Relaxed point defects in La3Cu3As4 (I-43d)

Each is one defect in a periodic cell, named by the atoms that it adds and removes. Nearby atoms may have rearranged, and its site needn't be the most stable one. Unless it was free, the lattice is the bulk crystal's, which may come from another functional.

One As vacancy (As31Cu24La24, charge +3), relaxed in r2SCAN:
79
Lattice="-9.4392 -9.4392 0 -9.4392 0 -9.4392 0 -9.4392 -9.4392" pbc="T T T"
As -12.523 -11.096 -17.228
La -12.993 -14.166 -16.543
Cu -10.836 -9.479 -16.33
As -15.877 -15.875 -15.872
Cu -14.191 -11.811 -15.341
La -9.481 -7.043 -15.163
As -8.745 -10.072 -15.008
As -10.147 -13.443 -14.879
Cu -11.824 -15.347 -14.205
La -16.546 -12.982 -14.182
Cu -7.065 -8.284 -14.218
La -11.858 -10.684 -14.097
As -13.475 -13.466 -13.467
As -5.413 -10.155 -13.426
As -14.885 -10.138 -13.442
La -14.173 -16.532 -12.982
Cu -9.42 -11.792 -13.019
As -11.091 -17.237 -12.528
As -11.119 -7.787 -12.458
As -7.8 -6.38 -12.495
La -10.691 -14.096 -11.869
Cu -15.361 -14.168 -11.84
Cu -13.024 -9.439 -11.813
La -8.274 -9.424 -11.828
Cu -3.517 -9.442 -11.806
La -10.61 -4.705 -11.784
As -17.244 -12.524 -11.091
As -7.787 -12.47 -11.119
As -11.075 -11.083 -11.079
Cu -9.495 -16.317 -10.825
La -14.092 -11.861 -10.677
La -4.686 -11.783 -10.605
Cu -9.456 -7.085 -10.591
As -13.446 -14.88 -10.131
As -15.035 -8.738 -10.073
As -5.41 -8.707 -10.134
As -13.43 -5.414 -10.142
La -7.041 -15.174 -9.498
Cu -16.328 -10.83 -9.499
Cu -7.087 -10.611 -9.492
Cu -11.764 -13.013 -9.44
La -11.834 -8.272 -9.438
La -2.399 -8.228 -9.441
La -7.078 -5.915 -9.448
Cu -11.746 -3.527 -9.438
As -10.085 -15.01 -8.741
As -8.74 -8.736 -8.739
As -10.141 -5.419 -8.704
La -9.417 -11.819 -8.259
Cu -14.212 -7.078 -8.278
Cu -4.725 -7.08 -8.208
La -9.431 -2.389 -8.212
As -6.381 -12.507 -7.798
As -12.478 -11.111 -7.782
As -6.358 -3.075 -7.756
Cu -8.286 -14.22 -7.094
La -5.934 -9.451 -7.098
Cu -10.613 -9.44 -7.121
Cu -8.24 -4.753 -7.095
La -3.528 -4.719 -7.075
La -15.187 -9.484 -7.045
As -12.518 -7.792 -6.384
As -3.072 -7.754 -6.355
As -6.366 -6.364 -6.353
La -9.448 -7.086 -5.908
Cu -4.676 -2.395 -5.858
As -10.155 -13.43 -5.413
As -8.716 -10.142 -5.407
Cu -7.063 -8.243 -4.755
La -11.771 -10.602 -4.716
Cu -2.403 -5.861 -4.701
La -7.069 -3.552 -4.735
As -3.982 -3.975 -3.985
Cu -9.427 -11.774 -3.504
La -4.721 -7.062 -3.542
As -7.753 -6.353 -3.08
La -8.218 -9.419 -2.395
Cu -5.857 -4.67 -2.417
As -1.564 -1.574 -1.567

One As vacancy (As31Cu24La24, charge -3), loosely relaxed in r2SCAN:
79
Lattice="-9.4392 -9.4392 0 -9.4392 0 -9.4392 0 -9.4392 -9.4392" pbc="T T T"
As -12.556 -11.088 -17.192
La -12.968 -14.171 -16.571
Cu -10.719 -9.398 -16.485
As -15.896 -15.895 -15.89
Cu -14.191 -11.844 -15.35
La -9.53 -7.143 -15.286
As -10.17 -13.441 -14.858
As -8.759 -10.149 -14.9
Cu -11.848 -15.341 -14.195
La -16.562 -12.993 -14.187
La -11.814 -10.683 -14.157
Cu -7.069 -8.306 -14.238
As -13.488 -13.474 -13.485
As -14.857 -10.17 -13.446
As -5.418 -10.164 -13.449
La -14.171 -16.557 -12.968
Cu -9.408 -11.81 -12.958
As -11.084 -17.197 -12.543
As -11.071 -7.764 -12.5
As -7.8 -6.373 -12.511
Cu -15.354 -14.174 -11.856
La -10.704 -14.134 -11.824
Cu -12.948 -9.426 -11.825
La -8.247 -9.434 -11.822
Cu -3.481 -9.433 -11.772
La -10.592 -4.693 -11.787
As -17.198 -12.549 -11.084
As -7.782 -12.499 -11.078
As -11.073 -11.071 -11.087
Cu -9.436 -16.462 -10.741
La -14.137 -11.808 -10.701
La -4.699 -11.78 -10.59
Cu -9.429 -7.076 -10.588
As -13.448 -14.856 -10.165
As -5.413 -8.726 -10.169
As -14.918 -8.768 -10.149
As -13.448 -5.419 -10.15
La -7.142 -15.311 -9.538
Cu -7.087 -10.607 -9.463
Cu -11.779 -12.944 -9.433
Cu -16.469 -10.737 -9.429
La -11.823 -8.242 -9.448
La -2.216 -8.214 -9.398
La -7.078 -5.848 -9.432
Cu -11.737 -3.471 -9.434
As -10.154 -14.929 -8.775
As -8.727 -8.721 -8.721
As -10.161 -5.397 -8.71
Cu -14.224 -7.091 -8.294
Cu -4.708 -7.088 -8.302
La -9.437 -11.816 -8.235
La -9.395 -2.19 -8.189
As -6.385 -12.52 -7.792
As -12.505 -11.072 -7.77
As -6.317 -3.145 -7.768
Cu -8.324 -14.249 -7.11
La -15.31 -9.532 -7.142
Cu -10.607 -9.413 -7.106
La -5.866 -9.429 -7.09
Cu -8.314 -4.711 -7.101
La -3.538 -4.731 -7.1
As -12.519 -7.796 -6.369
As -6.374 -6.381 -6.359
As -3.151 -7.765 -6.299
Cu -4.684 -2.384 -5.858
La -9.43 -7.08 -5.833
As -10.162 -13.455 -5.429
As -8.72 -10.15 -5.395
La -11.768 -10.582 -4.709
Cu -7.068 -8.303 -4.711
Cu -2.389 -5.857 -4.7
La -7.078 -3.564 -4.743
As -3.995 -3.985 -3.987
Cu -9.409 -11.753 -3.481
La -4.73 -7.086 -3.531
As -7.78 -6.308 -3.122
Cu -5.868 -4.673 -2.39
La -8.193 -9.405 -2.202
As -1.6 -1.606 -1.604

One As vacancy (As31Cu24La24, charge +1), loosely relaxed in r2SCAN:
79
Lattice="-9.4392 -9.4392 0 -9.4392 0 -9.4392 0 -9.4392 -9.4392" pbc="T T T"
As -12.507 -11.089 -17.215
La -12.987 -14.164 -16.542
Cu -10.717 -9.445 -16.414
As -15.872 -15.864 -15.865
Cu -14.177 -11.811 -15.336
La -9.48 -7.069 -15.234
As -10.149 -13.447 -14.875
As -8.739 -10.118 -14.949
Cu -11.822 -15.344 -14.196
La -16.54 -12.981 -14.178
Cu -7.072 -8.278 -14.211
La -11.821 -10.658 -14.137
As -13.467 -13.464 -13.46
As -5.42 -10.151 -13.436
As -14.879 -10.147 -13.442
La -14.169 -16.534 -12.971
Cu -9.416 -11.793 -12.997
As -11.095 -17.231 -12.515
As -11.102 -7.783 -12.481
As -7.801 -6.375 -12.504
Cu -15.357 -14.168 -11.839
La -10.653 -14.119 -11.839
Cu -3.525 -9.452 -11.802
Cu -12.992 -9.446 -11.817
La -8.273 -9.431 -11.825
La -10.62 -4.706 -11.79
As -17.235 -12.521 -11.086
As -7.789 -12.492 -11.098
As -11.074 -11.08 -11.093
Cu -9.492 -16.394 -10.728
La -14.106 -11.838 -10.668
La -4.698 -11.788 -10.59
Cu -9.448 -7.076 -10.6
As -13.447 -14.878 -10.14
As -14.953 -8.746 -10.123
As -5.418 -8.726 -10.138
As -13.446 -5.416 -10.137
La -7.084 -15.255 -9.492
Cu -16.386 -10.755 -9.496
Cu -7.085 -10.609 -9.488
Cu -11.752 -12.99 -9.438
La -11.826 -8.252 -9.448
La -2.36 -8.238 -9.432
La -7.076 -5.905 -9.448
Cu -11.749 -3.523 -9.435
As -10.115 -14.938 -8.745
As -8.735 -8.728 -8.734
As -10.147 -5.417 -8.715
Cu -14.21 -7.086 -8.275
La -9.425 -11.804 -8.25
Cu -4.728 -7.09 -8.228
La -9.424 -2.333 -8.215
As -6.383 -12.514 -7.791
As -12.495 -11.092 -7.789
As -6.361 -3.072 -7.772
Cu -8.287 -14.21 -7.099
La -15.26 -9.481 -7.074
La -5.925 -9.451 -7.088
Cu -10.618 -9.432 -7.119
Cu -8.258 -4.743 -7.105
La -3.523 -4.723 -7.087
As -12.523 -7.788 -6.381
As -3.077 -7.769 -6.355
As -6.37 -6.363 -6.362
La -9.444 -7.084 -5.896
Cu -4.683 -2.385 -5.875
As -10.156 -13.441 -5.413
As -8.719 -10.134 -5.401
La -11.779 -10.606 -4.719
Cu -7.061 -8.245 -4.738
Cu -2.405 -5.876 -4.711
La -7.077 -3.542 -4.736
As -4.004 -3.989 -3.994
Cu -9.423 -11.78 -3.508
La -4.724 -7.073 -3.517
As -7.773 -6.361 -3.075
Cu -5.877 -4.68 -2.402
La -8.238 -9.416 -2.34
As -1.607 -1.615 -1.606

One As vacancy (As31Cu24La24, charge -1, atomic moments summing to 1 μB), loosely relaxed in r2SCAN:
79
Lattice="-9.4392 -9.4392 0 -9.4392 0 -9.4392 0 -9.4392 -9.4392" pbc="T T T"
As -12.536 -11.093 -17.2
La -12.988 -14.169 -16.558
Cu -10.713 -9.413 -16.464
As -15.888 -15.878 -15.878
Cu -14.184 -11.829 -15.343
La -9.511 -7.107 -15.277
As -10.161 -13.44 -14.871
As -8.755 -10.134 -14.918
Cu -11.833 -15.345 -14.2
La -16.551 -12.99 -14.184
La -11.813 -10.667 -14.154
Cu -7.078 -8.285 -14.219
As -13.478 -13.472 -13.477
As -14.869 -10.164 -13.443
As -5.417 -10.154 -13.438
La -14.17 -16.547 -12.972
Cu -9.411 -11.802 -12.97
As -11.098 -17.206 -12.526
As -11.09 -7.772 -12.487
As -7.801 -6.373 -12.507
Cu -15.353 -14.17 -11.849
La -10.681 -14.13 -11.834
Cu -12.969 -9.439 -11.829
La -8.26 -9.433 -11.82
Cu -3.499 -9.442 -11.781
La -10.606 -4.698 -11.788
As -17.211 -12.534 -11.09
As -7.784 -12.498 -11.084
As -11.073 -11.075 -11.089
Cu -9.458 -16.427 -10.735
La -14.123 -11.824 -10.681
La -4.699 -11.784 -10.587
Cu -9.44 -7.075 -10.592
As -13.445 -14.873 -10.155
As -14.932 -8.763 -10.132
As -5.409 -8.727 -10.147
As -13.448 -5.426 -10.149
La -7.114 -15.293 -9.515
Cu -16.427 -10.753 -9.456
Cu -7.085 -10.605 -9.474
La -11.824 -8.254 -9.451
Cu -11.762 -12.97 -9.438
La -2.265 -8.228 -9.41
La -7.073 -5.878 -9.442
Cu -11.746 -3.502 -9.432
As -10.134 -14.926 -8.764
As -8.731 -8.723 -8.727
As -10.154 -5.405 -8.713
Cu -14.217 -7.095 -8.284
Cu -4.715 -7.097 -8.269
La -9.43 -11.805 -8.246
La -9.406 -2.236 -8.205
As -6.39 -12.515 -7.79
As -12.497 -11.084 -7.778
As -6.331 -3.115 -7.768
Cu -8.307 -14.223 -7.111
La -15.305 -9.509 -7.107
Cu -10.611 -9.422 -7.111
La -5.895 -9.443 -7.086
Cu -8.287 -4.721 -7.109
La -3.533 -4.732 -7.096
As -12.522 -7.791 -6.381
As -6.373 -6.374 -6.366
As -3.123 -7.77 -6.321
La -9.433 -7.08 -5.868
Cu -4.682 -2.382 -5.865
As -10.158 -13.445 -5.421
As -8.717 -10.14 -5.394
La -11.772 -10.59 -4.712
Cu -7.062 -8.275 -4.721
Cu -2.396 -5.862 -4.707
La -7.08 -3.554 -4.735
As -3.998 -3.984 -3.99
Cu -9.417 -11.765 -3.494
La -4.727 -7.078 -3.533
As -7.771 -6.331 -3.102
Cu -5.869 -4.676 -2.394
La -8.222 -9.406 -2.241
As -1.607 -1.616 -1.605

One As vacancy (As31Cu24La24, charge +2, atomic moments summing to 0.4 μB), loosely relaxed in r2SCAN:
79
Lattice="-9.4392 -9.4392 0 -9.4392 0 -9.4392 0 -9.4392 -9.4392" pbc="T T T"
As -12.519 -11.093 -17.223
La -12.992 -14.162 -16.543
Cu -10.792 -9.464 -16.359
As -15.877 -15.87 -15.869
Cu -14.186 -11.81 -15.341
La -9.482 -7.053 -15.197
As -8.744 -10.095 -14.97
As -10.148 -13.445 -14.877
Cu -11.823 -15.346 -14.199
La -16.547 -12.982 -14.18
Cu -7.07 -8.281 -14.214
La -11.842 -10.676 -14.114
As -13.475 -13.467 -13.467
As -5.421 -10.154 -13.429
As -14.885 -10.144 -13.441
La -14.172 -16.535 -12.976
Cu -9.416 -11.792 -13.009
As -11.094 -17.233 -12.52
As -11.112 -7.783 -12.469
As -7.801 -6.38 -12.496
La -10.672 -14.105 -11.851
Cu -15.361 -14.17 -11.839
Cu -13.007 -9.442 -11.816
La -8.275 -9.427 -11.823
Cu -3.522 -9.445 -11.803
La -10.613 -4.707 -11.789
As -17.239 -12.526 -11.091
As -7.787 -12.481 -11.111
As -11.073 -11.081 -11.085
Cu -9.492 -16.35 -10.78
La -14.092 -11.852 -10.682
La -4.695 -11.787 -10.6
Cu -9.453 -7.081 -10.592
As -13.443 -14.88 -10.137
As -14.98 -8.744 -10.097
As -5.412 -8.716 -10.136
As -13.437 -5.42 -10.146
La -7.058 -15.208 -9.494
Cu -16.334 -10.812 -9.499
Cu -7.087 -10.607 -9.491
Cu -11.757 -12.999 -9.438
La -11.829 -8.261 -9.442
La -2.365 -8.241 -9.437
La -7.076 -5.912 -9.447
Cu -11.75 -3.527 -9.436
As -10.1 -14.964 -8.742
As -8.737 -8.731 -8.734
As -10.146 -5.417 -8.71
La -9.422 -11.806 -8.255
Cu -14.21 -7.08 -8.276
Cu -4.721 -7.087 -8.219
La -9.428 -2.347 -8.22
As -6.386 -12.505 -7.793
As -12.487 -11.1 -7.785
As -6.358 -3.079 -7.761
Cu -8.288 -14.212 -7.097
La -15.219 -9.481 -7.055
Cu -10.615 -9.436 -7.121
La -5.93 -9.448 -7.093
Cu -8.252 -4.745 -7.105
La -3.526 -4.72 -7.082
As -12.518 -7.788 -6.383
As -3.078 -7.758 -6.353
As -6.369 -6.363 -6.358
La -9.445 -7.086 -5.903
Cu -4.68 -2.388 -5.864
As -10.159 -13.433 -5.417
As -8.716 -10.138 -5.404
La -11.776 -10.602 -4.718
Cu -7.065 -8.244 -4.743
Cu -2.402 -5.865 -4.706
La -7.073 -3.55 -4.741
As -3.994 -3.982 -3.992
Cu -9.425 -11.778 -3.507
La -4.722 -7.069 -3.532
As -7.765 -6.358 -3.079
La -8.234 -9.42 -2.351
Cu -5.865 -4.677 -2.411
As -1.596 -1.605 -1.596

One As vacancy (As31Cu24La24, charge -2, atomic moments summing to 0.5 μB), loosely relaxed in r2SCAN:
79
Lattice="-9.4392 -9.4392 0 -9.4392 0 -9.4392 0 -9.4392 -9.4392" pbc="T T T"
As -12.547 -11.094 -17.195
La -12.985 -14.166 -16.566
Cu -10.697 -9.399 -16.485
As -15.898 -15.885 -15.877
Cu -14.187 -11.839 -15.342
La -9.535 -7.136 -15.277
As -10.161 -13.444 -14.866
As -8.753 -10.147 -14.901
Cu -11.843 -15.346 -14.2
La -16.561 -12.994 -14.182
La -11.807 -10.673 -14.158
Cu -7.081 -8.288 -14.214
As -13.478 -13.474 -13.483
As -14.868 -10.168 -13.445
As -5.418 -10.161 -13.437
La -14.169 -16.554 -12.957
Cu -9.412 -11.809 -12.959
As -11.089 -17.202 -12.542
As -11.083 -7.766 -12.488
As -7.806 -6.37 -12.503
Cu -15.353 -14.17 -11.85
La -10.679 -14.146 -11.829
Cu -12.958 -9.437 -11.828
La -8.258 -9.434 -11.815
Cu -3.484 -9.436 -11.774
La -10.596 -4.697 -11.787
As -17.213 -12.529 -11.08
As -7.782 -12.502 -11.077
As -11.07 -11.078 -11.086
Cu -9.432 -16.468 -10.736
La -14.12 -11.821 -10.692
La -4.706 -11.782 -10.586
Cu -9.442 -7.077 -10.584
As -13.439 -14.862 -10.164
As -5.411 -8.726 -10.165
As -13.45 -5.43 -10.156
As -14.945 -8.764 -10.138
La -7.133 -15.303 -9.523
Cu -16.42 -10.748 -9.458
Cu -7.087 -10.603 -9.462
Cu -11.763 -12.966 -9.432
La -11.83 -8.252 -9.449
La -2.215 -8.233 -9.394
La -7.075 -5.869 -9.442
Cu -11.749 -3.493 -9.434
As -10.147 -14.922 -8.759
As -8.733 -8.723 -8.723
As -10.155 -5.397 -8.706
Cu -14.223 -7.091 -8.288
Cu -4.702 -7.087 -8.3
La -9.428 -11.812 -8.231
La -9.415 -2.202 -8.192
As -6.388 -12.516 -7.784
As -12.5 -11.083 -7.776
As -6.334 -3.111 -7.772
Cu -8.322 -14.244 -7.101
La -15.297 -9.504 -7.103
Cu -10.614 -9.418 -7.109
La -5.857 -9.432 -7.096
Cu -8.296 -4.706 -7.116
La -3.537 -4.735 -7.097
As -12.519 -7.787 -6.381
As -6.367 -6.372 -6.378
As -3.143 -7.768 -6.298
La -9.431 -7.076 -5.865
Cu -4.686 -2.381 -5.864
As -10.164 -13.447 -5.427
As -8.718 -10.146 -5.397
La -11.771 -10.585 -4.71
Cu -7.063 -8.275 -4.742
Cu -2.398 -5.855 -4.697
La -7.081 -3.556 -4.737
As -4 -3.982 -3.985
Cu -9.423 -11.765 -3.489
La -4.732 -7.085 -3.534
As -7.774 -6.315 -3.122
Cu -5.871 -4.679 -2.394
La -8.212 -9.399 -2.265
As -1.61 -1.614 -1.604

One La vacancy (As32Cu24La23, charge -3), relaxed in r2SCAN:
79
Lattice="-9.4392 -9.4392 0 -9.4392 0 -9.4392 0 -9.4392 -9.4392" pbc="T T T"
As -18.292 -18.111 -18.141
As -12.524 -11.129 -17.228
La -13.047 -14.319 -16.607
Cu -10.704 -9.431 -16.537
As -15.828 -15.905 -15.81
Cu -14.162 -11.884 -15.37
Cu -6.743 -8.938 -15.211
La -9.354 -7.159 -15.238
As -8.835 -10.207 -14.895
As -10.133 -13.462 -14.827
Cu -11.858 -15.336 -14.154
La -16.559 -13.017 -14.174
La -11.816 -10.715 -14.165
As -13.494 -13.493 -13.479
As -5.412 -10.16 -13.517
As -14.85 -10.163 -13.424
La -14.339 -16.594 -13.151
Cu -9.394 -11.83 -12.976
As -11.107 -17.198 -12.489
As -11.077 -7.801 -12.461
As -7.82 -6.338 -12.444
La -8.183 -9.357 -11.97
Cu -3.507 -9.403 -11.853
Cu -15.319 -14.159 -11.826
La -10.631 -14.166 -11.806
Cu -12.942 -9.509 -11.778
La -10.623 -4.72 -11.808
As -17.27 -12.537 -11.157
As -7.758 -12.472 -11.135
As -11.093 -11.117 -11.101
Cu -9.387 -16.494 -10.604
La -4.687 -11.796 -10.64
Cu -9.454 -7.095 -10.569
La -14.337 -11.734 -10.478
As -5.419 -8.71 -10.169
As -13.409 -5.365 -10.177
As -13.484 -14.807 -10.104
As -14.845 -8.734 -10.06
Cu -7.083 -10.558 -9.56
Cu -11.819 -12.965 -9.484
La -2.391 -8.165 -9.458
La -6.901 -15.476 -9.38
La -11.882 -8.173 -9.368
La -7.104 -5.86 -9.436
Cu -11.759 -3.506 -9.434
As -10.14 -14.862 -8.751
As -8.715 -8.715 -8.755
As -10.146 -5.389 -8.709
Cu -16.199 -9.94 -8.409
La -9.345 -2.285 -8.363
La -9.406 -11.805 -8.346
Cu -4.72 -6.994 -8.202
As -6.378 -12.538 -7.785
As -12.392 -11.058 -7.841
As -6.384 -2.988 -7.788
Cu -14.49 -8.12 -7.592
Cu -8.299 -14.213 -7.148
Cu -10.534 -9.428 -7.086
La -5.9 -9.443 -7.088
Cu -8.298 -4.695 -7.04
La -3.601 -4.553 -7.013
Cu -14.482 -10.743 -6.579
As -3.088 -7.752 -6.359
As -12.397 -7.815 -6.312
As -6.379 -6.344 -6.347
La -9.415 -7.071 -5.768
As -10.158 -13.489 -5.439
As -8.716 -10.148 -5.382
La -11.888 -10.719 -4.799
Cu -2.341 -5.933 -4.761
La -6.895 -3.378 -4.797
Cu -7.048 -8.296 -4.661
As -3.978 -4.072 -3.986
Cu -9.471 -11.777 -3.569
La -4.68 -7.085 -3.488
As -7.747 -6.408 -3.006
Cu -5.921 -4.707 -2.384
La -8.175 -9.516 -2.209
As -1.644 -1.634 -1.684

One La vacancy (As32Cu24La23, charge -4, atomic moments summing to 0.5 μB), relaxed in r2SCAN:
79
Lattice="-9.4392 -9.4392 0 -9.4392 0 -9.4392 0 -9.4392 -9.4392" pbc="T T T"
As -18.3 -18.113 -18.141
As -12.522 -11.133 -17.226
La -13.065 -14.345 -16.617
Cu -10.706 -9.428 -16.535
As -15.841 -15.885 -15.791
Cu -14.163 -11.895 -15.386
Cu -6.729 -8.966 -15.265
La -9.335 -7.156 -15.23
As -8.837 -10.214 -14.902
As -10.128 -13.465 -14.829
Cu -11.857 -15.337 -14.156
La -16.557 -13.016 -14.173
La -11.818 -10.728 -14.168
As -13.491 -13.498 -13.485
As -5.398 -10.17 -13.504
As -14.851 -10.177 -13.431
La -14.35 -16.606 -13.166
Cu -9.392 -11.825 -12.98
As -11.11 -17.197 -12.484
As -11.073 -7.8 -12.469
As -7.817 -6.323 -12.432
La -8.164 -9.347 -11.994
La -10.628 -14.163 -11.807
Cu -15.304 -14.149 -11.818
Cu -12.947 -9.514 -11.797
Cu -3.509 -9.403 -11.847
La -10.624 -4.72 -11.806
As -17.271 -12.54 -11.16
As -7.758 -12.462 -11.144
As -11.095 -11.117 -11.105
Cu -9.389 -16.499 -10.599
La -4.682 -11.793 -10.633
Cu -9.457 -7.1 -10.569
La -14.35 -11.713 -10.449
As -5.418 -8.699 -10.171
As -13.409 -5.364 -10.192
As -13.483 -14.798 -10.099
As -14.832 -8.722 -10.073
Cu -7.081 -10.55 -9.565
Cu -11.82 -12.965 -9.484
La -2.397 -8.156 -9.451
La -6.887 -15.499 -9.363
La -11.901 -8.177 -9.378
La -7.107 -5.854 -9.431
Cu -11.752 -3.507 -9.424
As -10.135 -14.858 -8.751
As -8.716 -8.717 -8.762
As -10.151 -5.4 -8.708
La -9.398 -11.804 -8.359
La -9.328 -2.29 -8.36
Cu -16.189 -9.889 -8.332
Cu -4.725 -6.982 -8.192
As -12.381 -11.059 -7.855
As -6.382 -12.535 -7.799
As -6.4 -3.006 -7.796
Cu -14.499 -8.178 -7.549
Cu -8.294 -14.21 -7.145
Cu -10.532 -9.43 -7.091
La -5.902 -9.441 -7.093
Cu -8.302 -4.713 -7.038
La -3.614 -4.53 -7.005
Cu -14.488 -10.676 -6.628
As -3.088 -7.749 -6.359
As -12.394 -7.816 -6.313
As -6.384 -6.344 -6.337
La -9.414 -7.082 -5.759
As -10.166 -13.48 -5.435
As -8.718 -10.152 -5.382
La -11.904 -10.726 -4.803
Cu -2.337 -5.936 -4.764
La -6.884 -3.356 -4.817
Cu -7.045 -8.306 -4.658
As -3.982 -4.079 -3.975
Cu -9.476 -11.773 -3.57
La -4.677 -7.088 -3.489
As -7.748 -6.419 -2.995
Cu -5.937 -4.708 -2.376
La -8.164 -9.527 -2.189
As -1.646 -1.633 -1.683

One interstitial As atom (As33Cu24La24, charge +1), loosely relaxed in r2SCAN:
81
Lattice="-9.4392 -9.4392 0 -9.4392 0 -9.4392 0 -9.4392 -9.4392" pbc="T T T"
As -18.386 -17.717 -18.148
As -12.51 -11.008 -17.21
La -12.935 -14.059 -16.502
Cu -10.676 -9.314 -16.521
As -15.803 -15.793 -15.798
Cu -14.177 -11.747 -15.307
La -9.427 -7.04 -15.23
As -8.737 -10.116 -14.877
As -10.171 -13.426 -14.839
La -16.528 -13.058 -14.251
Cu -11.83 -15.298 -14.161
La -11.816 -10.542 -14.154
Cu -7.061 -8.312 -14.188
As -13.472 -13.408 -13.444
As -5.434 -10.163 -13.398
As -14.903 -10.136 -13.391
La -14.181 -16.507 -12.99
Cu -9.461 -11.753 -12.972
As -7.778 -6.413 -12.56
As -11.148 -17.178 -12.507
As -11.115 -7.758 -12.506
Cu -15.33 -14.148 -11.838
La -10.689 -14.094 -11.814
La -8.266 -9.421 -11.802
Cu -3.583 -9.441 -11.812
Cu -12.957 -9.339 -11.813
La -10.716 -4.715 -11.795
As -17.426 -12.804 -11.397
As -7.822 -12.467 -11.056
As -11.11 -11.025 -11.075
Cu -9.506 -16.44 -10.704
La -14.148 -11.689 -10.744
Cu -9.411 -7.041 -10.657
La -4.729 -11.765 -10.575
As -13.491 -14.805 -10.163
As -5.484 -8.701 -10.132
As -14.685 -8.296 -10.122
As -13.41 -5.34 -10.095
Cu -11.864 -12.903 -9.486
La -2.473 -8.189 -9.477
Cu -7.127 -2.634 -9.474
La -7.087 -15.22 -9.445
Cu -7.108 -10.584 -9.441
As -16.524 -9.726 -9.416
La -11.729 -8.14 -9.406
La -7.099 -5.9 -9.435
Cu -11.733 -3.429 -9.426
As -10.209 -14.818 -8.766
As -8.734 -8.698 -8.714
As -10.148 -5.37 -8.693
La -9.462 -11.773 -8.268
Cu -4.778 -7.047 -8.206
Cu -14.115 -6.948 -8.154
La -9.464 -2.289 -8.017
As -6.376 -12.468 -7.796
As -12.533 -11.076 -7.789
As -6.297 -3.357 -7.506
Cu -8.34 -14.171 -7.127
Cu -10.635 -9.422 -7.104
La -5.94 -9.424 -7.066
La -3.5 -4.72 -7.091
La -15.08 -9.443 -6.987
Cu -8.318 -4.782 -7.022
As -3.107 -7.756 -6.349
As -12.493 -7.721 -6.347
As -6.423 -6.42 -6.294
La -9.464 -7.096 -5.83
Cu -4.706 -2.422 -5.776
As -10.22 -13.465 -5.464
As -8.765 -10.173 -5.462
La -11.825 -10.57 -4.728
Cu -7.119 -8.335 -4.68
Cu -2.408 -5.9 -4.728
La -7.115 -3.602 -4.637
As -4.004 -4.001 -3.973
Cu -9.528 -11.866 -3.695
La -4.782 -7.036 -3.597
As -7.836 -6.363 -3.042
La -8.537 -9.509 -2.438
Cu -5.866 -4.68 -2.335
As -1.671 -1.614 -1.645

One interstitial As atom (As33Cu24La24, charge +3), loosely relaxed in r2SCAN:
81
Lattice="-9.4392 -9.4392 0 -9.4392 0 -9.4392 0 -9.4392 -9.4392" pbc="T T T"
As -18.411 -17.718 -18.177
As -12.515 -11.012 -17.218
La -12.941 -14.078 -16.52
Cu -10.665 -9.303 -16.536
As -15.815 -15.794 -15.805
Cu -14.149 -11.741 -15.324
La -9.438 -7.024 -15.241
As -8.733 -10.103 -14.874
As -10.179 -13.407 -14.841
La -16.5 -13.007 -14.288
Cu -11.838 -15.297 -14.171
La -11.822 -10.529 -14.156
Cu -7.045 -8.302 -14.248
As -13.469 -13.408 -13.451
As -5.444 -10.167 -13.386
As -14.898 -10.135 -13.385
La -14.18 -16.499 -12.984
Cu -9.46 -11.735 -12.974
As -11.148 -17.176 -12.51
As -11.115 -7.757 -12.491
As -7.809 -6.278 -12.474
Cu -15.288 -14.136 -11.811
La -10.683 -14.085 -11.824
La -8.263 -9.391 -11.808
Cu -3.563 -9.446 -11.832
Cu -12.966 -9.34 -11.816
La -10.753 -4.725 -11.804
As -17.383 -12.866 -11.427
As -7.832 -12.448 -11.062
As -11.103 -11.022 -11.079
Cu -9.522 -16.417 -10.706
La -14.115 -11.695 -10.713
La -4.726 -11.765 -10.579
Cu -9.441 -7.018 -10.617
As -13.489 -14.816 -10.149
As -5.488 -8.707 -10.143
As -14.753 -8.311 -10.141
As -13.455 -5.41 -10.112
Cu -11.857 -12.933 -9.473
Cu -7.114 -10.581 -9.46
La -2.495 -8.205 -9.488
Cu -7.143 -2.678 -9.5
La -7.101 -15.2 -9.448
As -16.573 -9.786 -9.387
La -11.734 -8.184 -9.399
La -7.083 -5.962 -9.39
Cu -11.708 -3.431 -9.426
As -10.176 -14.844 -8.741
As -8.746 -8.708 -8.71
As -10.149 -5.37 -8.698
La -9.46 -11.773 -8.273
Cu -4.754 -7.064 -8.187
Cu -14.152 -6.977 -8.161
La -9.478 -2.296 -7.987
As -6.368 -12.466 -7.816
As -12.538 -11.083 -7.779
As -6.301 -3.355 -7.518
Cu -8.323 -14.163 -7.112
Cu -10.635 -9.422 -7.087
La -5.942 -9.433 -7.07
La -3.502 -4.72 -7.079
La -15.064 -9.45 -6.987
Cu -8.323 -4.777 -7.033
As -3.09 -7.76 -6.355
As -12.502 -7.731 -6.342
As -6.415 -6.41 -6.307
La -9.459 -7.088 -5.838
Cu -4.702 -2.422 -5.772
As -10.201 -13.448 -5.441
As -8.755 -10.175 -5.45
La -11.814 -10.591 -4.722
Cu -7.094 -8.319 -4.701
Cu -2.403 -5.906 -4.734
La -7.128 -3.593 -4.634
As -4.019 -4.001 -3.979
Cu -9.496 -11.858 -3.644
La -4.779 -7.034 -3.598
As -7.834 -6.346 -3.051
La -8.511 -9.417 -2.438
Cu -5.888 -4.678 -2.347
As -1.643 -1.632 -1.64
